Relaxed structures: amorphous Ge33Si14Te39.2Se13.8

A learned potential made each cell by melting and quenching, and set its density. DFT then relaxed only the atoms.

A cell of the glass (Ge26Se11Si11Te31), relaxed in r2SCAN-D3:
79
Lattice="13.5516 0 0 0 13.5516 0 0 0 13.5516" pbc="T T T"
Te 8.277 0.402 0.127
Ge 2.375 3.342 0.094
Si 2.882 6.637 0.076
Se 1.077 5.359 0.632
Te 6.505 10.269 0.579
Te 2.833 9.054 0.694
Te 11.527 3.046 0.963
Si 1.057 13.462 0.991
Te 5.052 5.781 1.089
Te 11.995 8.275 1.51
Te 3.4 0.01 1.853
Ge 9.892 5.056 1.871
Ge 10.877 10.704 1.932
Si 3.77 2.638 2.055
Ge 0.857 9.479 2.432
Ge 8.429 10.289 2.383
Te 7.838 3.458 2.675
Se 13.172 0.116 2.812
Te 7.983 7.849 3.215
Te 9.453 1.41 3.63
Te 1.942 3.616 3.807
Si 12.284 7.238 3.869
Ge 12.819 2.73 3.979
Te 1.203 7.272 3.966
Te 4.858 10.904 4.242
Ge 0.529 11.799 4.249
Te 11.08 5.104 4.448
Ge 7.413 11.346 4.461
Te 11.34 11.122 4.625
Te 5.402 1.394 4.948
Ge 7.736 0.177 5.181
Te 4.843 6.915 5.342
Ge 3.063 13.406 5.434
Ge 11.218 8.597 5.501
Si 8.756 8.218 5.591
Ge 2.293 2.297 6.113
Ge 4.548 9.411 6.368
Se 2.115 9.512 6.455
Se 8.057 10.23 6.488
Te 8.01 4.155 6.652
Ge 7.164 6.58 6.659
Te 13.226 2.164 6.799
Ge 13.538 12.975 6.84
Ge 5.769 2.873 7.162
Se 8.577 0.531 7.391
Te 0.313 6.001 7.524
Ge 12.457 8.209 7.641
Ge 3.551 3.887 7.729
Ge 3.745 6.487 7.97
Te 2.407 12.998 8.182
Ge 11.69 4.659 8.445
Si 6.617 1.107 8.54
Si 2.013 10.449 8.527
Ge 5.637 9.608 8.746
Te 11.897 12.027 8.721
Se 6.186 6.854 8.844
Te 10.323 7.176 8.791
Ge 13.307 9.894 9.292
Ge 5.505 12.573 9.253
Se 3.201 2.673 9.852
Se 3.481 9.639 10.011
Se 7.374 2.438 10.26
Te 8.033 12.032 10.305
Te 11.034 1.497 10.73
Se 12.788 4.702 10.871
Te 3.012 6.412 11.089
Si 8.676 0.823 11.23
Ge 11.514 6.879 11.183
Si 3.606 4.039 11.645
Ge 13.008 8.972 11.728
Te 4.579 13.088 11.748
Te 10.68 10.278 12.017
Si 11.097 3.662 12.121
Te 9.381 5.528 12.095
Te 0.837 1.524 12.648
Si 6.765 12.251 12.607
Te 5.923 3.957 12.711
Se 0.409 11.55 13.475
Ge 11.576 12.328 13.536

A cell of the glass (Ge26Se11Si11Te31), relaxed in r2SCAN-D3:
79
Lattice="13.5516 0 0 0 13.5516 0 0 0 13.5516" pbc="T T T"
Te 12.547 10.981 0.126
Si 7.603 1.623 0.453
Ge 6.628 12.938 0.485
Ge 3.383 10.964 0.569
Te 7.969 7.057 0.786
Ge 6.456 9.25 0.771
Te 5.771 3.245 1.003
Te 11.224 0.775 1.304
Te 8.25 11.113 1.365
Te 4.051 5.929 1.906
Ge 1.939 9.533 1.926
Se 9.504 4.304 2.024
Se 11.831 7.53 2.022
Te 4.461 12.962 2.036
Si 9.183 2.034 2.089
Si 7.28 5.011 2.093
Ge 0.027 5.847 2.47
Ge 13.232 10.369 2.854
Te 1.774 2.753 3.329
Ge 3.395 8.082 3.255
Se 0.86 12.491 3.517
Te 5.71 9.245 3.603
Si 3.097 4.831 3.979
Se 8.367 1.466 4.129
Ge 4.662 11.592 4.567
Te 6.932 5.35 4.702
Se 10.786 12.026 4.691
Te 12.253 5.143 4.802
Te 1.669 6.8 4.805
Se 9.355 8.654 4.79
Si 0.105 3.119 5.183
Ge 9.13 3.53 5.232
Si 12.902 12.847 5.162
Se 12.074 1.465 5.253
Te 4.929 1.788 5.627
Si 4.754 4.338 5.62
Te 7.126 12.038 5.661
Si 10.657 10.086 5.917
Ge 7.333 9.317 6.194
Ge 2.404 0.822 6.479
Te 12.997 9.304 6.454
Te 3.841 9.641 7.047
Si 13.534 11.706 7.133
Te 1.313 3.128 7.447
Te 8.502 2.834 7.778
Ge 6.307 1.425 7.933
Ge 4.252 5.194 7.932
Ge 2.142 11.363 8.127
Te 9.436 10.197 8.178
Se 6.336 6.549 8.351
Ge 6.444 12.436 8.418
Ge 1.974 6.483 8.491
Ge 12.348 2.284 8.614
Ge 9.074 12.928 8.608
Te 3.013 0.059 8.948
Te 11.604 4.858 8.868
Se 12.416 12.647 8.858
Ge 3.421 8.382 9.332
Te 4.834 3.082 9.516
Ge 11.521 10.637 10.072
Ge 6.858 4.857 10.318
Si 5.561 7.727 10.288
Te 1.434 10.02 10.334
Se 1.6 5.548 10.76
Si 12.894 5.425 10.922
Te 7.526 9.048 11.032
Ge 12.789 1.846 11.217
Te 9.51 12.137 11.277
Te 11.42 7.433 11.463
Se 5.053 6.037 11.69
Te 5.568 12.55 11.691
Te 8.629 2.352 11.839
Ge 10.721 0.782 12.226
Ge 4.841 10.017 12.208
Te 1.266 0.745 12.523
Ge 1.414 11.726 12.653
Te 12.588 3.884 12.869
Te 1.683 7.811 13.471
Ge 12.709 8.319 13.51

A cell of the glass (Ge26Se11Si11Te31), relaxed in r2SCAN-D3:
79
Lattice="13.5516 0 0 0 13.5516 0 0 0 13.5516" pbc="T T T"
Si 8.517 1.783 0.145
Ge 5.013 0.75 0.231
Ge 5.095 11.721 0.223
Te 9.357 13.004 0.28
Te 13.262 10.951 0.597
Te 8.627 6.094 0.667
Se 12.292 6.95 0.843
Se 2.54 7.887 1.053
Si 7.602 8.33 1.334
Si 1.305 0.746 1.787
Te 4.866 4.545 1.889
Se 9.225 9.812 1.868
Te 12.45 1.434 2.044
Si 5.784 2.1 2.138
Ge 1.614 11.934 2.098
Ge 2.151 4.417 2.204
Ge 3.767 10.692 2.222
Se 8.021 2.525 2.299
Te 6.027 8.023 3.212
Ge 11.434 12.745 3.352
Se 0.507 7.916 3.718
Te 2.247 2.15 3.793
Ge 4.798 1.193 4.16
Si 1.579 5.896 4.204
Ge 9.641 10.03 4.246
Te 4.612 12.211 4.284
Te 0.306 11.851 4.477
Se 8.094 11.941 4.704
Te 9.812 6.146 4.806
Ge 8.046 8.203 4.868
Ge 2.233 9.077 5.342
Te 10.907 0.997 5.461
Te 6.772 4.186 5.488
Te 3.608 6.607 5.539
Ge 12.598 7.621 5.891
Ge 0.082 0.628 5.957
Te 13.549 4.988 6.029
Si 9.454 12.623 6.331
Ge 5.339 2.288 6.432
Te 11.257 10.903 6.849
Te 6.665 8.175 7.087
Si 9.449 5.722 7.273
Se 0.889 8.658 7.438
Te 3.116 3.204 7.459
Si 7.155 5.75 7.505
Te 3.081 12.677 7.732
Ge 1.863 6.309 7.787
Te 10.208 3.518 8.17
Ge 0.567 13.271 8.32
Si 8.402 12.986 8.417
Te 6.571 1.274 8.724
Te 10.648 7.599 8.748
Si 11.221 11.572 9.267
Se 6.487 5.112 9.516
Te 7.365 10.988 9.542
Se 10.243 0.089 9.656
Te 0.295 1.986 9.713
Ge 4.19 0.107 9.891
Ge 2.858 2.322 9.928
Ge 9.682 9.846 9.928
Te 13.501 11.492 10.224
Ge 8.804 4.066 10.463
Te 13.282 5.493 10.493
Te 2.972 8.248 10.615
Ge 10.672 5.851 10.818
Ge 0.287 8.209 10.869
Te 3.005 4.532 11.438
Te 3.839 11.538 11.385
Se 6.602 1.95 12.372
Te 10.194 9.568 12.429
Ge 5.404 5.018 12.734
Te 10.543 3.032 12.826
Si 10.564 7.112 12.894
Ge 4.168 7.411 12.855
Te 6.251 9.228 12.901
Ge 11.739 0.526 13.011
Se 1.994 1.569 13.345
Ge 0.989 3.873 13.309
Ge 0.44 8.431 13.418

A cell of the glass (Ge26Se11Si11Te31), relaxed in r2SCAN-D3:
79
Lattice="13.5516 0 0 0 13.5516 0 0 0 13.5516" pbc="T T T"
Si 9.229 0.974 0.372
Ge 3.753 3.575 0.382
Ge 7.59 12.709 0.545
Te 7.798 3.135 0.637
Ge 4.828 5.797 0.657
Se 6.951 8.764 0.741
Si 0.074 2.767 0.768
Te 0.812 10.414 0.796
Si 11.661 5.622 0.993
Ge 5.381 1.829 1.071
Ge 7.31 6.383 1.212
Se 13.43 6.933 1.483
Si 2.879 9.061 1.651
Ge 9.86 9.205 1.661
Se 1.891 3.542 1.918
Se 4.317 10.875 1.979
Se 10.674 0.481 2.062
Ge 12.527 9.05 2.273
Si 12.062 2.284 2.486
Si 6.289 9.931 2.602
Te 10.78 4.393 3.004
Se 4.26 6.168 3.028
Te 7.931 11.811 2.998
Ge 2.237 7.583 3.578
Te 5.228 1.724 3.675
Ge 7.471 6.657 3.694
Ge 7.837 2.606 3.904
Te 9.883 7.673 3.936
Te 1.61 11.65 4.147
Se 13.097 1.446 4.361
Ge 6.107 8.518 4.546
Ge 13.316 9.853 4.7
Ge 4.499 4.394 4.887
Se 7.095 4.764 5.155
Te 0.462 5.289 5.284
Ge 3.763 8.544 5.336
Te 11.208 11.213 5.423
Si 12.878 3.1 5.937
Te 4.994 12.38 6.075
Te 8.831 1.523 6.175
Ge 2.88 10.711 6.206
Te 7.866 9.49 6.308
Te 10.468 3.696 6.619
Te 4.192 6.661 7.108
Ge 8.743 7 7.276
Te 11.429 7.306 7.304
Te 0.66 9.372 7.361
Ge 1.858 5.509 7.523
Te 0.731 13.245 7.589
Si 0.516 2.155 7.768
Te 2.859 3.084 7.763
Ge 11.523 10.137 7.859
Si 5.777 12.392 8.418
Te 8.444 12.004 8.526
Si 7.207 9.649 8.822
Se 5.295 0.855 9.263
Ge 12.707 12.239 9.51
Te 4.997 10.37 9.732
Te 12.945 3.026 9.811
Te 1.061 6.509 9.843
Ge 11.845 6.45 9.88
Te 8.147 7.661 9.886
Te 1.324 10.917 10.373
Se 9.313 3.233 10.641
Te 5.569 4.685 10.905
Ge 8.526 13.094 10.907
Ge 12.571 0.759 11.021
Te 11.562 8.855 11.205
Ge 6.377 0.704 11.405
Te 3.259 3.169 11.423
Si 7.271 2.939 11.608
Ge 10.177 1.189 11.653
Ge 0.594 8.819 11.838
Te 8.957 11.112 12.48
Se 12.487 4.226 12.935
Te 0.778 0.762 13.008
Te 3.438 7.693 13.097
Te 9.809 6.972 13.426
Ge 5.219 13.203 13.351

A cell of the glass (Ge26Se11Si11Te31), relaxed in r2SCAN-D3:
79
Lattice="13.5516 0 0 0 13.5516 0 0 0 13.5516" pbc="T T T"
Te 8.424 0.941 0.25
Ge 6.507 7.937 0.345
Ge 12.93 7.986 0.252
Se 7.011 11.549 0.253
Te 1.022 5.704 0.476
Si 9.021 5.354 0.628
Te 3.984 8.379 0.631
Te 12.112 2.377 0.831
Te 4.917 3.166 0.913
Ge 2.522 2.013 1.085
Ge 10.758 7.022 1.161
Te 3.248 12.875 1.351
Si 13.086 4.42 2.152
Te 9.474 9.087 2.212
Te 0.428 9.245 2.229
Si 7.317 7.747 2.573
Te 7.952 5.35 2.933
Te 10.898 12.656 2.916
Se 11.733 5.898 3.17
Ge 5.283 2.564 3.389
Ge 4.5 0.157 3.621
Se 7.734 2.107 3.593
Se 0.453 2.982 3.688
Ge 11.959 10.198 3.846
Se 2.807 5.768 4.058
Te 5.541 8.268 4.249
Te 6.387 11.973 4.179
Ge 10.005 3.589 4.613
Si 7.79 0.319 4.999
Ge 4.689 4.473 5.012
Ge 2.376 10.704 4.966
Si 10.018 13.215 5.142
Si 1.519 4.304 5.245
Te 2.622 13.357 5.328
Te 11.013 8.135 5.621
Ge 6.542 6.207 5.709
Ge 8.776 9.58 5.911
Ge 1.073 7.577 6.015
Te 13.428 11.334 5.96
Te 11.412 1.522 6.087
Te 3.146 3.137 6.712
Se 9.054 4.509 6.705
Te 13.315 5.362 6.752
Se 9.911 11.704 6.932
Te 7.055 1.161 7.25
Te 3.831 10.013 7.353
Ge 0.079 9.288 7.639
Ge 10.47 6.51 7.743
Ge 3.063 7.395 7.671
Ge 9.556 2.325 8.004
Te 5.363 6.263 8.068
Te 8.482 8.325 8.384
Ge 7.692 12.229 8.353
Ge 1.787 10.596 8.874
Te 1.663 13.145 9.09
Se 12.291 8.645 9.818
Ge 10.119 10.063 9.829
Ge 13.089 4.4 10.016
Te 11.869 1.895 10.249
Te 2.274 7.036 10.225
Se 9.099 12.995 10.28
Se 7.843 3.017 10.498
Te 5.963 9.443 10.502
Te 10.816 5.683 10.819
Si 2.006 9.426 10.93
Te 5.266 0.293 10.961
Si 10.032 3.334 11.186
Si 7.702 0.855 11.378
Si 13.342 9.519 11.787
Ge 1.672 12.774 11.762
Te 2.06 1.948 11.958
Se 9.603 9.228 12.135
Ge 3.99 9.945 12.135
Te 12.658 11.881 12.293
Ge 0.01 3.618 12.363
Te 7.198 5.83 12.525
Si 7.417 9.668 12.533
Ge 4.851 12.129 12.905
Ge 9.741 3.154 13.514

A cell of the glass (Ge26Se11Si11Te31), relaxed in r2SCAN-D3:
79
Lattice="13.5516 0 0 0 13.5516 0 0 0 13.5516" pbc="T T T"
Ge 11.036 13.072 0.013
Te 2.666 2.569 0.113
Se 8.864 6.837 0.136
Ge 10.864 8.408 0.148
Ge 5.254 5.826 0.288
Si 0.878 0.795 0.358
Ge 5.428 11.494 0.605
Ge 0.881 4.694 0.795
Te 5.937 8.935 0.93
Te 0.559 9.826 1.084
Ge 7.66 12.37 1.157
Te 9.404 10.427 1.762
Si 9.403 6.218 2.241
Si 7.012 3.554 2.312
Ge 11.404 12.081 2.283
Se 9.301 3.932 2.386
Te 11.797 7.03 2.408
Te 4.098 12.746 2.464
Te 0.541 0.687 2.797
Te 5.486 5.408 3.159
Ge 0.188 11.494 3.203
Ge 3.457 3.22 3.278
Te 1.396 4.912 3.398
Ge 7.594 13.321 3.45
Te 10.16 0.338 3.863
Se 4.372 9.146 4.033
Ge 6.51 1.893 4.081
Te 8.431 7.366 4.27
Ge 10.613 8.861 4.277
Si 4.781 11.363 4.453
Se 7.002 11.579 5.046
Se 0.623 8.751 5.056
Se 2.991 2.434 5.574
Si 2.865 8.423 5.624
Te 8.364 3.186 5.671
Ge 3.362 5.929 5.702
Te 12.291 3.673 5.915
Ge 10.335 11.973 5.869
Ge 5.091 1.443 6.24
Te 3.152 12.274 6.166
Te 12.958 12.533 6.229
Si 13.372 10.092 6.788
Te 5.981 6.148 7.03
Ge 6.184 3.497 7.307
Si 3.174 10.019 7.281
Te 11.139 9.138 7.474
Ge 0.785 3.221 7.646
Se 1.611 5.81 7.607
Si 9.117 2.144 7.934
Si 10.888 3.716 8.004
Te 5.486 9.581 8.187
Te 9.535 13.248 8.217
Ge 12.209 6.792 8.416
Te 9.699 5.846 8.557
Te 1.255 9.94 8.874
Ge 6.752 11.952 9.141
Ge 4.918 7.152 9.185
Si 2.936 5.782 9.466
Te 7.377 2.899 9.575
Se 12.519 3.436 9.609
Se 3.888 3.747 9.869
Te 1.332 0.532 10.177
Ge 12.169 0.9 10.361
Te 5.111 0.023 10.479
Ge 1.871 3.142 11.139
Se 6.233 6.804 11.188
Te 12.825 7.171 11.228
Te 7.774 10.539 11.249
Ge 1.431 5.809 11.342
Te 3.505 9.554 11.488
Te 11.39 11.438 11.568
Si 5.938 8.988 11.952
Ge 0.329 10.372 12.069
Ge 3.964 12.017 12.184
Ge 1.527 12.591 12.373
Te 12.273 1.828 13.002
Te 8.72 0.641 13.223
Se 2.579 6.338 13.428
Te 6.273 3.28 13.488
